Relaxed surfaces of Ga2TeS2 (I41md)

Miller indices refer to the conventional cell with roughly a = 7.1 Å, c = 10.2 Å. A slab's termination, or an adsorbate's site, needn't be the most stable one. Unless it was free, the lattice is the bulk crystal's, which may come from another functional.

A (101) slab (12 Ga, 12 S and 6 Te atoms), relaxed in r2SCAN+rVV10 with the first 13 atoms held:
30
Lattice="7.0777 0 0 -3.5388 6.1754 0 0 0 30.9883" pbc="T T F"
Ga 0 3.293 12.258
Te 0 0.825 12.93
S 0 5.013 13.767
Te 3.539 2.899 14.38
Ga -1.573 4.24 15.318
Ga 1.573 4.24 15.318
Ga 0 1.04 15.479
S 0 3.048 16.577
S -1.825 6.104 16.622
S 1.825 6.104 16.622
Ga 3.539 5.413 18.058
Te 3.539 2.945 18.731
S 0 0.957 19.567
Te 0 4.397 7.163
S 3.539 3.098 7.755
Te 0 1.682 7.913
Ga 2.118 2.376 9.31
Ga 4.96 2.376 9.31
Ga 0 5.047 9.663
S 3.539 0.976 10.54
S -1.723 4.032 10.833
S 1.723 4.032 10.833
Te 0 5.028 20.252
Ga 1.561 0.224 21.138
Ga 5.516 0.224 21.138
Ga 3.539 3.101 21.341
S 1.814 2.055 22.43
S 5.264 2.055 22.43
S 3.539 5.159 22.372
Ga 3.539 0.7 23.795

A (110) slab (12 Ga, 12 S and 6 Te atoms), relaxed in r2SCAN+rVV10:
30
Lattice="7.1175 0 0 -0.0795 7.1171 0 0 0 29.5512" pbc="T T F"
S 4.549 1.684 7.218
Ga 2.442 1.525 7.671
Te 0.549 2.943 8.475
S 2.409 6.811 9.14
Ga 4.516 0.941 9.41
S 5.991 6.428 9.775
Ga 0.704 0.844 9.98
Te 4.166 2.872 11.093
Ga 6.21 6.304 12.109
S 0.665 1.006 12.271
S 0.621 4.602 12.282
Ga 6.298 2.753 12.456
Te 4.105 6.511 13.533
Ga 0.778 4.384 14.615
S 2.525 2.91 14.778
S 6.084 2.91 14.773
Ga 4.337 4.384 14.936
Te 0.546 6.511 16.018
Ga 2.739 2.753 17.095
S 4.224 1.006 17.28
S 4.18 4.602 17.269
Ga 2.651 6.304 17.442
Te 0.607 2.872 18.458
Ga 4.262 0.844 19.571
S 2.432 6.428 19.776
Ga 0.957 0.941 20.141
S 5.968 6.811 20.411
Te 4.108 2.943 21.077
Ga 6 1.525 21.88
S 0.99 1.684 22.333

A (101) slab (24 Ga, 24 S and 12 Te atoms), relaxed in r2SCAN+rVV10 with the first 28 atoms held:
60
Lattice="7.1175 0 0 -0.0795 12.2817 0 0 0 31.6609" pbc="T T F"
Ga 6.376 4.504 12.258
Ga 2.778 10.644 12.258
Te 4.235 5.731 12.93
Te 0.636 11.871 12.93
S 0.751 3.648 13.767
S 4.27 9.789 13.767
Te 4.275 1.629 14.38
Te 0.676 7.77 14.38
Ga 6.416 2.667 15.318
Ga 0.863 5.398 15.318
Ga 2.817 8.808 15.318
Ga 4.382 11.539 15.318
Ga 4.422 5.624 15.479
Ga 0.823 11.764 15.479
S 0.791 1.523 16.622
S 6.164 4.625 16.577
S 2.605 4.689 16.622
S 4.31 7.664 16.622
S 2.565 10.766 16.577
S 6.124 10.83 16.622
Ga 6.456 0.379 18.058
Ga 2.857 6.52 18.058
Te 4.314 1.606 18.731
Te 0.716 7.747 18.731
S 4.349 5.665 19.567
S 0.751 11.806 19.567
Te 0.756 3.646 20.181
Te 4.275 9.787 20.181
Te 3.932 9.936 7.249
S 0.631 7.603 7.733
S 4.572 1.664 7.758
Te 1.605 11.312 7.895
Te 4.177 5.739 8.623
Ga 3.32 0.612 9.257
Ga 4.542 3.32 9.265
Ga 6.414 6.733 9.308
Ga 0.99 9.127 9.312
Ga 4.428 9.689 9.772
Ga 0.922 3.536 10.015
S 2.742 2.435 10.626
S 6.254 8.702 10.664
S 6.135 2.631 10.838
S 0.742 5.643 10.818
S 2.624 8.738 10.875
S 4.357 11.729 10.872
Ga 0.962 1.267 21.129
Ga 2.918 4.652 21.121
Ga 4.44 7.407 21.112
Ga 6.403 10.868 21.121
Ga 4.434 1.535 21.34
Ga 0.9 7.648 21.293
S 6.229 0.526 22.374
S 2.668 0.554 22.418
S 4.38 3.552 22.428
S 2.632 6.637 22.377
S 6.195 6.733 22.446
S 0.767 9.685 22.442
Ga 6.113 8.747 23.585
Ga 2.396 2.678 23.889
Te 4.467 9.658 25.042

A (103) slab (16 Ga, 16 S and 8 Te atoms), relaxed in r2SCAN+rVV10 with the first 14 atoms held:
40
Lattice="7.0777 0 0 -3.5388 11.7611 0 0 0 26.9275" pbc="T T F"
Ga 3.539 4.025 11.569
Ga -1.965 9.728 11.653
Ga 1.965 9.728 11.653
S 3.539 8.071 12.16
Te 0 2.635 13.221
Ga 3.539 0.476 13.26
S 3.539 4.777 13.73
S -1.714 10.707 13.706
S 1.714 10.707 13.706
Te 0 6.918 13.983
Ga 0 9.397 14.615
Ga 1.965 3.339 14.699
Ga 5.112 3.339 14.699
S 3.539 1.682 15.205
Te 3.539 4.631 7.118
S 0 6.017 7.683
Te 3.539 7.501 7.739
Ga 1.362 4.473 8.572
Ga 5.715 4.473 8.572
Ga 3.539 10.137 8.603
S 0 2.696 8.817
Te 0 8.972 10.189
Ga 3.539 6.744 10.266
S 1.808 5.297 10.732
S 5.27 5.297 10.732
S 3.539 11.189 10.68
Te 3.539 1.54 10.958
Ga 0 5.935 16.352
Te 3.539 8.164 16.426
S 0 10.137 16.746
S 1.694 4.301 16.8
S 5.384 4.301 16.8
Te 0 0.35 16.861
Ga 0 2.82 17.168
Ga -1.536 8.806 17.918
Ga 1.536 8.806 17.918
S 0 7.061 18.334
Ga 3.539 10.744 19.111
S -1.688 9.9 19.867
S 1.688 9.9 19.867

A (211) slab (16 Ga, 16 S and 8 Te atoms), relaxed in r2SCAN+rVV10 with the first 15 atoms held:
40
Lattice="7.1175 0 0 -3.4395 11.7905 0 0 0 26.6398" pbc="T T F"
Ga 6.336 1.189 11.019
S 0.711 2.827 11.591
Ga -0.741 4.529 12.279
Ga -2.656 10.603 12.362
Ga 0.903 10.485 12.613
Te 4.275 8.076 12.713
S 2.525 0.071 13.148
S 6.084 0.104 13.078
S 0.751 6.016 13.172
Te 4.235 3.792 13.468
Ga -0.702 7.634 14.04
S 0.791 9.271 14.612
Ga -0.662 10.973 15.3
Ga 0.863 5.257 15.383
Ga 4.422 5.139 15.634
S 4.325 4.856 7.177
S 3.572 8.616 7.67
Ga 3.31 6.492 8.178
Ga 0.702 3.9 9.086
Ga 4.322 4.211 9.376
Ga 2.876 9.607 9.479
Te 4.129 1.665 9.857
S 2.505 5.58 10.05
S -2.82 11.262 10.119
S -1.095 5.461 10.251
Te 0.676 9.035 10.542
Te 0.683 2.743 15.886
S 2.617 6.633 16.019
S -0.957 6.53 16.146
S 4.233 0.677 16.345
Te -2.721 10.139 16.614
Ga 2.815 2.323 17.234
S 4.153 4.145 17.857
Ga 2.863 6.028 18.158
Ga 0.611 0.077 18.45
Te 0.147 8.959 18.546
Ga 0.825 11.484 18.483
S 2.47 1.115 19.24
S 5.992 0.479 19.688
Te 2.171 7.606 19.974
